Relaxed structures: amorphous Si93Al7 oxynitride with 61% N

A learned potential made each cell by melting and quenching, and DFT then relaxed it at 0 K.

A cell of the glass, with its volume free (Al2N36O23Si37), relaxed in r2SCAN+rVV10:
98
Lattice="10.4301 0 0 0 10.4301 0 0 0 10.4301" pbc="T T T"
Si 9.029 3.619 0.014
Si 3.597 4.34 0.128
Si 8.564 8.799 0.111
Si 0.978 0.115 0.157
N 4.535 0.39 0.159
O 4.754 3.236 0.299
N 8.484 5.243 0.287
Si 5.655 9.553 0.398
O 6.642 1.796 0.635
N 10.159 9.397 0.664
Si 5.058 1.768 0.998
Si 1.604 4.225 1.443
N 7.989 7.633 1.393
O 1.646 0.835 1.467
O 9.312 3.05 1.541
N 0.464 5.486 1.539
Al 6.672 6.11 1.501
N 3.182 4.877 1.682
Si 9.277 6.195 1.661
O 5.973 9.169 1.969
Si 10.205 8.979 2.398
N 4.99 1.55 2.748
O 7.974 5.479 2.69
Si 7.37 8.687 2.668
N 1.23 3.264 2.789
N 10.078 7.347 2.79
N 5.409 6.182 2.909
Si 1.035 6.405 2.909
N 8.706 9.668 2.939
Si 9.993 2.908 3.018
Si 3.738 5.695 3.028
N 2.619 7.079 3.05
Si 1.346 0.781 3.08
N 1.184 9.51 3.206
N 10.205 1.325 3.611
O 7.62 1.556 3.625
Si 6.125 2.051 3.938
O 6.419 3.652 3.943
Si 8.775 0.512 4.011
Si 4.11 0.701 4.03
Si 2.403 8.536 3.95
O 3.75 9.52 4.043
N 2.605 1.473 4.058
Si 7.727 4.587 4.074
Si 2.284 3.188 4.185
O 0.945 5.482 4.228
N 6.919 8.17 4.245
N 9.236 3.869 4.29
N 3.427 4.515 4.334
Si 5.931 6.781 4.412
Si 0.115 4.527 5.239
N 5.309 1.205 5.257
N 7.195 5.711 5.313
N 1.151 3.173 5.503
N 4.636 6.84 5.524
N 1.746 8.136 5.46
N 8.317 10.369 5.593
Si 7.337 8.972 5.693
Si 3.595 5.255 5.928
N 10.044 5.792 6.29
O 1.348 0.313 6.513
Si 8.426 6.136 6.513
Si 1.136 6.798 6.488
Si 0.899 1.898 6.64
O 8.398 7.878 6.595
N 5.909 9.238 6.585
O 4.73 4.368 6.72
N 2.299 5.7 6.805
Si 4.606 8.087 6.787
Si 1.781 9.176 6.831
Si 5.607 0.546 6.927
O 9.689 1.888 6.878
Al 6.005 5.441 7.014
Si 8.561 0.751 7.115
N 3.319 8.904 7.537
N 0.609 8.095 7.595
N 7.025 1.124 7.827
O 1.681 2.489 7.925
N 7.627 5.518 7.864
O 5.224 6.913 7.867
Si 9.458 8.418 7.945
O 4.414 0.641 8.021
O 9.221 10.011 8.075
Si 3.741 9.91 9.116
N 8.704 7.653 9.252
Si 1.036 2.798 9.353
O 10.267 3.887 9.423
Si 7.776 6.168 9.433
Si 4.856 6.882 9.496
O 8.338 2.429 9.57
O 3.78 5.657 9.619
O 2.143 10 9.583
Si 7.27 1.2 9.662
O 0.337 1.393 9.825
N 4.644 8.521 9.869
N 6.235 6.268 10.188
N 7.307 9.936 10.211
N 2.122 3.497 10.409

A cell of the glass, with its volume free (Al3N37O25Si38), relaxed in r2SCAN+rVV10:
103
Lattice="10.647 0 0 0 10.647 0 0 0 10.647" pbc="T T T"
O 7.763 8.65 0.018
Si 4.667 7.787 0.24
N 2.054 10.395 0.289
Si 3.855 0.017 0.411
O 3.314 6.595 0.721
N 0.618 2.579 0.765
Si 1.035 9.021 0.781
O 10.132 9.604 0.847
O 6.94 5.669 0.851
Si 8.846 8.673 1.227
N 6.388 2.453 1.265
N 0.881 5.589 1.272
Si 8.109 2.911 1.376
Si 1.207 3.96 1.634
N 9.286 7.061 1.64
O 2.801 3.92 1.831
N 4.936 10.625 1.794
Si 7.977 5.976 2.031
N 4.808 7.871 2.028
N 9.057 1.744 2.342
Si 0.192 1.825 2.326
N 8.537 4.374 2.322
Si 4 6.376 2.27
N 1.15 8.267 2.327
Si 5.538 1.491 2.442
Si 0.18 6.754 2.366
O 8.124 9.217 2.571
O 4.816 4.995 2.668
N 1.219 0.647 3.047
Si 4.677 9.34 2.969
N 4.047 2.066 3.075
N 0.526 3.373 3.107
Si 3.779 3.744 3.114
O 2.767 6.315 3.314
O 7.295 6.783 3.33
Si 9.75 4.175 3.542
Si 1.384 9.538 3.545
N 3.16 9.846 3.684
Si 2.824 0.96 3.847
N 6.627 1.459 3.786
Si 7.465 8.337 3.799
Si 8.335 1.783 3.89
N 10.396 5.834 3.906
N 6.037 9.306 4.112
O 8.488 0.303 4.68
N 8.972 3.146 4.743
Si 6.68 0.088 4.821
N 3.372 4.158 4.797
Si 3.158 5.862 4.839
N 0.371 9.229 4.807
O 4.457 6.756 5.107
O 8.392 8.572 5.157
N 2.786 1.449 5.449
Si 9.591 9.737 5.376
Si 0.408 5.762 5.457
O 1.865 6.383 5.67
Si 3.301 2.885 5.984
Si 9.127 3.782 6.34
N 6.364 0.266 6.443
N 0.114 4.459 6.443
O 8.325 5.225 6.419
Si 4.805 6.924 6.698
O 6.387 6.787 6.781
O 9.672 10.62 6.751
N 4.327 8.537 7.025
O 4.018 5.748 7.397
Si 5.537 9.766 7.422
N 8.379 2.763 7.467
Al 7.221 1.356 7.649
N 3.844 3.065 7.587
Si 7.517 5.981 7.593
Si 3.112 9.53 7.611
O 0.376 6.799 7.784
N 4.198 0.117 7.944
Al 0.694 5.054 8.183
N 1.58 9.505 8.245
O 6.637 9.025 8.316
Si 9.507 0.001 8.377
Si 3.718 1.635 8.537
O 8.307 7.056 8.465
O 2.135 1.506 8.71
Al 3.757 4.645 8.726
Si 0.461 8.147 8.672
O 8.007 0.342 8.79
N 7.14 4.9 8.842
N 9.655 9.022 8.787
Si 7.824 3.383 8.969
O 10.492 3.793 8.994
O 6.443 2.335 9.051
Si 8.01 8.521 9.056
N 10.487 0.963 9.349
N 2.123 5.196 9.329
Si 1.387 0.285 9.413
N 5.426 6.944 9.739
Si 10.298 2.566 10.006
Si 6.091 5.489 10.111
N 4.262 1.484 10.213
N 4.922 4.227 10.161
N 1.109 7.752 10.239
O 4.237 9.233 10.328
Si 5.469 2.662 10.441
N 8.638 2.922 10.411
Si 1.819 6.213 10.599

A cell of the glass, with its volume free (Al3N37O23Si37), relaxed in r2SCAN+rVV10:
100
Lattice="10.4243 0 0 0 10.4243 0 0 0 10.4243" pbc="T T T"
O 7.161 0.485 0.146
N 6.916 3.927 0.09
O 9.43 9.695 0.057
Si 8.78 0.729 0.161
N 1.091 8.169 0.336
Si 1.631 4.785 0.583
Al 2.871 7.89 0.593
N 4.279 3.442 0.771
Si 10.086 8.61 1.041
O 2.691 5.957 1.184
O 9.053 7.402 1.215
Si 9.711 3.382 1.404
N 6.272 8.663 1.443
N 9.494 1.576 1.476
Si 7.103 4.312 1.748
O 6.772 5.88 1.837
N 0.917 3.969 1.872
Al 7.498 7.414 1.944
N 3.709 8.115 2.194
O 4.933 0.424 2.384
Si 4.453 3.675 2.501
Si 5.022 9.224 2.478
N 8.575 3.987 2.565
N 10.325 9.356 2.584
N 6.079 3.286 2.709
Si 3.326 6.514 2.697
Si 10.222 0.672 2.792
O 1.175 1.559 2.856
O 7.54 0.174 3.082
Si 1.646 3.075 3.143
Al 6.25 1.467 3.219
N 4.376 5.296 3.232
N 3.327 2.759 3.464
O 1.97 6.489 3.559
N 9.871 6.45 3.941
N 8.133 8.045 3.882
Si 9.97 8.215 3.855
O 5.631 9.003 4.019
Si 7.797 3.853 4.127
Si 7.193 9.431 4.145
O 1.112 3.998 4.409
Si 0.875 5.621 4.385
N 9.965 0.74 4.53
N 6.984 5.421 4.541
N 7.422 2.292 4.572
Si 5.256 5.598 4.729
Si 3.492 1.717 4.846
Si 8.32 6.493 4.761
O 2.389 0.477 4.877
O 5.082 1.18 4.917
O 4.655 7.08 5.143
Si 8.464 1.174 5.205
N 0.488 8.746 5.238
O 9.004 4.284 5.309
Si 0.88 0.009 5.406
N 7.41 10.239 5.648
O 4.889 4.496 5.902
O 1.126 6.121 5.898
Si 5.893 0.371 6.204
O 8.56 6.884 6.339
N 3.246 2.459 6.389
Si 1.18 7.656 6.391
Si 4.364 8.058 6.474
O 2.726 8.088 6.569
N 8.935 1.961 6.697
Si 8.994 3.77 6.83
N 4.723 9.739 6.884
N 0.968 0.462 7.081
Si 3.99 3.885 7.113
Si 2.199 1.658 7.498
O 10.026 4.932 7.584
N 5.161 7.079 7.616
N 6.152 1.161 7.735
N 2.859 5.089 7.743
Si 9.272 6.506 7.745
Si 10.202 1.505 7.819
N 0.915 2.804 7.826
N 0.257 7.534 7.904
Si 7.65 1.936 8.049
N 7.768 3.658 8.012
Si 4.695 0.293 8.396
Si 1.359 4.364 8.484
Si 3.91 6.318 8.567
N 4.686 3.447 8.671
N 3.248 1.23 8.835
N 8.005 6.146 8.852
Si 6.401 6.915 8.857
N 8.98 1.313 9.002
N 2.923 7.5 9.228
Si 1.235 7.376 9.295
O 6.893 8.426 9.278
Si 8.184 4.481 9.508
O 0.974 5.701 9.655
N 5.199 5.942 9.731
Si 3.507 2.735 9.776
O 4.924 9.952 9.804
N 2.085 3.629 9.881
Si 5.342 4.276 10.029
N 9.557 4.022 10.306
Si 6.376 9.477 10.421

A cell of the glass, with its volume free (Al3N37O25Si38), relaxed in r2SCAN+rVV10:
103
Lattice="10.7648 0 0 0 10.7648 0 0 0 10.7648" pbc="T T T"
O 10.474 0.559 0.047
Si 6.106 5.824 0.107
O 10.755 5.531 0.302
N 6.88 7.302 0.382
Al 10.762 9.347 0.46
N 6.459 9.661 0.628
Si 5.918 0.507 0.755
N 1.65 3.337 0.853
N 2.544 6.287 0.906
O 6.425 2.056 1.015
Si 7.775 2.87 1.301
O 5.678 4.944 1.421
Si 0.904 6.317 1.396
O 0.306 7.847 1.489
Si 9.973 0.839 1.64
Si 6.259 8.303 1.603
O 1.438 9.854 1.571
O 8.682 1.69 1.868
O 4.772 7.748 1.932
N 9.524 9.97 1.957
Si 3.453 6.883 2.203
O 5.214 0.415 2.27
Si 1.69 2.718 2.414
O 8.01 3.987 2.45
N 0.491 1.492 2.456
N 2.961 1.545 2.536
Si 1.76 0.377 2.602
Si 5.152 4.685 2.99
N 0.76 5.754 3.012
N 7.183 8.4 2.985
Si 1.161 8.755 3.026
O 2.473 7.822 3.072
Si 8.347 9.568 3.063
N 3.681 5.515 3.204
Si 4.476 1.489 3.313
O 5.059 3.059 3.308
O 8.735 6.255 3.747
O 1.884 3.583 3.789
Si 7.824 4.814 3.799
N 6.308 5.544 3.899
N 1.729 10.163 3.935
Si 2.175 5.18 3.953
O 10.71 8.085 4.018
Si 10.378 6.455 4.075
Al 6.999 7.178 4.303
N 8.149 10.204 4.593
N 4.346 0.742 4.931
N 10.381 1.184 5.197
O 8.082 4.066 5.18
Si 2.793 10.446 5.257
O 10.408 5.62 5.428
O 3.165 8.861 5.484
Si 9.53 10.651 5.485
N 2.175 5.825 5.575
N 6.806 7.967 5.946
O 6.164 2.65 6.129
Si 2.721 7.428 6.212
Si 7.455 9.543 6.155
Si 5.315 1.249 6.359
Si 0.818 5.007 6.442
N 2.007 0.563 6.531
Si 0.553 1.565 6.523
Si 7.18 3.923 6.545
N 0.654 3.275 6.689
N 9.137 9.595 6.759
N 6.525 0.027 6.984
N 6.183 5.383 7.112
Si 5.844 7.132 7.121
N 4.152 7.273 7.111
O 1.428 7.919 7.121
N 4.249 1.486 7.727
N 8.384 3.7 7.731
O 0.19 5.453 7.875
Al 10.16 3.863 7.959
Si 2.814 0.576 8.064
N 10.505 0.711 8.071
Si 9.712 9.909 8.374
Si 4.054 8.273 8.549
N 3.012 9.685 8.505
Si 7.035 0.184 8.693
Si 5.818 4.888 8.714
N 5.792 8.172 8.7
Si 1.621 8.524 8.652
N 6.072 3.217 8.843
O 8.024 1.423 9.033
Si 7.764 3.028 9.142
Si 5.005 1.985 9.177
N 8.096 9.626 9.173
N 2.007 1.502 9.357
N 2.749 7.445 9.379
N 0.119 9.003 9.359
Si 0.278 1.484 9.47
N 2.206 4.476 9.536
N 10.525 3.096 9.603
O 7.101 5.354 9.659
N 5.704 0.563 9.774
N 4.715 5.623 9.822
Si 3.033 5.898 10.031
Si 6.903 8.623 9.981
Si 2.608 2.906 10.218
O 4.144 2.562 10.439
Si 0.693 4.22 10.427
O 8.223 3.451 10.66
